Relaxed crystal structures

KFeF4 (I41/a), relaxed in r2SCAN+U:
{"group": "I4_1/a", "origin": 2, "cell": {"a": 5.664, "c": 11.756}, "sites": [["Fe", "4a", 0, 0.25, 0.125], ["K", "4b", 0, 0.25, 0.625], ["F", "16f", 0.1607, 0.0321, 0.2106]]}

NaFeF4 (I41/a), relaxed in r2SCAN+U:
{"group": "I4_1/a", "origin": 2, "cell": {"a": 5.213, "c": 10.877}, "sites": [["Fe", "4a", 0, 0.25, 0.125], ["Na", "4b", 0, 0.25, 0.625], ["F", "16f", 0.1839, 0.0127, 0.2153]]}

LiFeF4 (P3121), relaxed in r2SCAN+U:
{"group": "P3_121", "cell": {"a": 5.092, "c": 11.738}, "sites": [["Li", "3a", 0.4275, 0, "1/3"], ["Fe", "3b", 0.4207, 0, "5/6"], ["F", "6c", 0.4026, 0.3322, 0.3771], ["F", "6c", 0.3822, 0.3237, 0.8753]]}

LiFeF4 (I41/a), relaxed in r2SCAN+U:
{"group": "I4_1/a", "origin": 2, "cell": {"a": 4.84, "c": 10.453}, "sites": [["Fe", "4a", 0, 0.25, 0.125], ["Li", "4b", 0, 0.25, 0.625], ["F", "16f", 0.285, 0.0297, 0.1982]]}

FeScF6 (Fm-3m), relaxed in HSE06:
{"group": "Fm-3m", "cell": {"a": 7.891}, "sites": [["Fe", "4a", 0, 0, 0], ["Sc", "4b", 0.5, 0.5, 0.5], ["F", "24e", 0.2446, 0, 0]]}
